Relaxed structures: Fm-3m Al(110) on Pmn21 Cu2ZnSiS4(010)

8 cells of Al(110) on 2 of Cu2ZnSiS4(010), with [1-12] along [101]; the film is strained by +1.8% and −2.6% in the plane and +0.9% along its normal. The learned potential PET-MAD placed the film on the substrate, for up to three pairs of terminations. DFT then relaxed up to 6 Å on each side of the interface, with the rest of the substrate held and the rest of the film rigid, and the same atoms of each slab alone.

The interface (Al72Cu24S48Si12Zn12), relaxed in r2SCAN+rVV10:
168
Lattice="6.0986 7.283 0 -6.0986 7.283 0 0 0 44.8" pbc="T T F"
S 0.712 1.728 7.12
S 0.714 5.562 7.119
S 0.712 9.011 7.12
S 0.714 12.845 7.119
Cu -3.313 5.462 7.812
Cu 2.786 5.462 7.812
Cu -3.312 9.102 7.809
Cu 2.786 9.102 7.809
S -2.085 7.283 8.139
S 4.014 7.283 8.139
Si -6.024 7.286 8.204
Si 0.075 7.286 8.204
Zn 0.134 3.647 8.342
Zn 0.134 10.93 8.342
S -2.246 3.641 8.481
S -2.246 10.924 8.481
S -5.344 7.287 10.254
Zn -3.004 7.285 10.299
S 0.755 7.287 10.254
Zn 3.095 7.285 10.299
Si -3.001 3.643 10.481
S 0.959 3.643 10.523
Si -3.001 10.926 10.481
S 0.959 10.926 10.523
Cu -0.006 1.79 11.438
Cu -0.006 5.499 11.436
Cu -0.006 9.073 11.438
Cu -0.006 12.782 11.436
S -2.27 5.387 11.499
S 3.828 5.387 11.499
S -2.27 9.184 11.5
S 3.828 9.184 11.5
S 0.771 1.729 13.598
Cu -3.067 5.443 13.642
Cu 3.031 5.443 13.642
S 0.771 5.554 13.598
S 0.771 9.012 13.598
Cu -3.067 9.123 13.642
Cu 3.031 9.123 13.642
S 0.771 12.837 13.598
Si -6.053 7.283 14.645
S -2.095 7.283 14.581
Si 0.045 7.283 14.645
S 4.003 7.283 14.581
S -2.297 3.641 14.812
Zn 0.037 3.641 14.764
S -2.297 10.924 14.812
Zn 0.037 10.924 14.764
S -5.346 7.283 16.658
Zn -3.012 7.283 16.707
S 0.752 7.283 16.658
Zn 3.087 7.283 16.707
Si -3.004 3.641 16.826
Si -3.004 10.924 16.826
S 0.954 3.641 16.89
S 0.954 10.924 16.89
Cu -0.018 1.802 17.829
Cu -0.018 5.481 17.829
Cu -0.018 9.085 17.829
Cu -0.018 12.764 17.829
S -2.279 5.37 17.872
S 3.82 5.37 17.872
S -2.279 9.195 17.872
S 3.82 9.195 17.872
S 0.768 1.75 19.992
Cu -3.061 5.475 20.026
S 0.73 5.549 19.992
Cu 2.979 5.473 19.99
S 0.747 8.99 19.991
Cu -3.075 9.117 20.019
Cu 2.996 9.139 20.003
S 0.776 12.814 19.973
S 4.027 7.297 20.866
Si -6.031 7.276 21
S -2.108 7.302 21
Si 0.041 7.269 21.1
Zn 0.014 10.902 21.142
S -2.324 10.963 21.128
S -2.31 3.64 21.162
Zn 0.04 3.658 21.224
Zn 3.03 7.343 22.915
S -5.302 7.183 23.028
Si 3.026 3.706 23.12
S 0.766 7.222 23.081
Zn -2.951 7.309 23.147
Si -3.023 3.647 23.166
S 0.933 3.631 23.35
S 0.933 10.839 23.268
S 3.895 5.474 24.107
S -2.251 5.331 24.219
S 3.833 9.17 24.175
S -2.183 9.362 24.202
Cu 0.132 1.608 24.374
Cu 0.157 12.654 24.571
Cu 0.098 9.751 25.418
Cu 0.648 7.203 25.504
Al 2.351 8.906 26.202
Al -0.815 5.222 26.279
Al 2.88 6.058 26.296
Al -5.489 7.135 26.339
Al -0.067 2.574 26.543
Al -2.312 10.583 26.518
Al 1.399 11.68 26.478
Al -1.478 7.908 26.596
Al -2.393 3.436 27.781
Al 1.512 4.29 27.844
Al -3.111 6.154 27.808
Al 4.422 7.935 27.777
Al -3.847 8.837 27.849
Al -0.925 12.541 27.817
Al 0.747 6.997 27.945
Al -0.054 9.788 27.903
Al -5.457 7.056 29.21
Al 2.198 8.881 29.238
Al -0.083 2.476 29.272
Al -0.822 5.208 29.251
Al 2.959 6.135 29.298
Al -1.557 7.937 29.338
Al -2.351 10.682 29.348
Al 1.387 11.649 29.257
Al -2.39 3.412 30.689
Al 1.423 4.29 30.748
Al -3.145 6.129 30.683
Al 4.481 7.968 30.698
Al -3.916 8.845 30.71
Al -0.846 12.543 30.735
Al 0.678 7.039 30.779
Al -0.076 9.79 30.766
Al -0.097 2.497 32.165
Al -0.86 5.228 32.165
Al 2.952 6.138 32.165
Al -5.434 7.049 32.165
Al -1.622 7.959 32.165
Al 2.19 8.869 32.165
Al -2.384 10.69 32.165
Al 1.427 11.601 32.165
Al -2.385 3.404 33.607
Al 1.426 4.314 33.607
Al -3.148 6.135 33.607
Al 0.664 7.045 33.607
Al 4.476 7.956 33.607
Al -3.91 8.866 33.607
Al -0.098 9.777 33.607
Al -0.861 12.508 33.607
Al -0.096 2.493 34.994
Al -0.858 5.224 34.994
Al 2.954 6.134 34.994
Al -5.432 7.045 34.994
Al -1.62 7.955 34.994
Al 2.191 8.865 34.994
Al -2.383 10.686 34.994
Al 1.429 11.596 34.994
Al -2.382 3.4 36.465
Al 1.43 4.311 36.465
Al -3.144 6.131 36.465
Al 0.668 7.042 36.465
Al 4.479 7.952 36.465
Al -3.906 8.862 36.465
Al -0.095 9.773 36.465
Al -0.857 12.504 36.465
Al -0.092 2.489 37.802
Al -0.854 5.221 37.802
Al 2.957 6.131 37.802
Al -5.428 7.041 37.802
Al -1.617 7.952 37.802
Al 2.195 8.862 37.802
Al -2.379 10.683 37.802
Al 1.433 11.593 37.802

The strained slab of Fm-3m Al(110) alone (Al72), relaxed in r2SCAN+rVV10:
72
Lattice="6.0986 7.283 0 -6.0986 7.283 0 0 0 25.6" pbc="T T F"
Al -0.078 2.512 7.079
Al -0.84 5.243 7.079
Al 2.972 6.154 7.079
Al -5.414 7.064 7.079
Al -1.602 7.974 7.079
Al 2.209 8.885 7.079
Al -2.365 10.706 7.079
Al 1.447 11.616 7.079
Al -2.365 3.423 8.455
Al 1.447 4.333 8.455
Al -3.127 6.154 8.455
Al 0.684 7.064 8.455
Al 4.496 7.974 8.455
Al -3.89 8.885 8.455
Al -0.078 9.795 8.455
Al -0.84 12.526 8.455
Al -0.079 2.512 9.897
Al -0.841 5.243 9.897
Al 2.97 6.154 9.897
Al -5.415 7.064 9.898
Al -1.604 7.975 9.897
Al 2.208 8.885 9.897
Al -2.366 10.706 9.897
Al 1.446 11.616 9.897
Al -2.367 3.423 11.345
Al 1.445 4.333 11.345
Al -3.129 6.154 11.345
Al 0.683 7.065 11.345
Al 4.494 7.975 11.345
Al -3.891 8.885 11.345
Al -0.08 9.796 11.345
Al -0.842 12.527 11.345
Al -0.08 2.513 12.794
Al -0.842 5.244 12.794
Al 2.969 6.155 12.794
Al -5.416 7.065 12.794
Al -1.605 7.975 12.794
Al 2.207 8.886 12.794
Al -2.367 10.707 12.794
Al 1.445 11.617 12.794
Al -2.368 3.42 14.237
Al 1.444 4.331 14.237
Al -3.13 6.152 14.237
Al 0.682 7.062 14.237
Al 4.493 7.972 14.237
Al -3.892 8.883 14.237
Al -0.081 9.793 14.237
Al -0.843 12.524 14.237
Al -0.078 2.509 15.623
Al -0.84 5.24 15.623
Al 2.971 6.151 15.623
Al -5.414 7.061 15.623
Al -1.603 7.971 15.623
Al 2.209 8.882 15.623
Al -2.365 10.702 15.623
Al 1.447 11.613 15.623
Al -2.364 3.417 17.094
Al 1.448 4.327 17.094
Al -3.126 6.148 17.094
Al 0.685 7.058 17.094
Al 4.497 7.968 17.094
Al -3.889 8.879 17.094
Al -0.077 9.789 17.094
Al -0.839 12.52 17.094
Al -0.075 2.506 18.431
Al -0.837 5.237 18.431
Al 2.975 6.147 18.431
Al -5.411 7.058 18.431
Al -1.599 7.968 18.431
Al 2.212 8.879 18.431
Al -2.361 10.699 18.431
Al 1.45 11.61 18.431
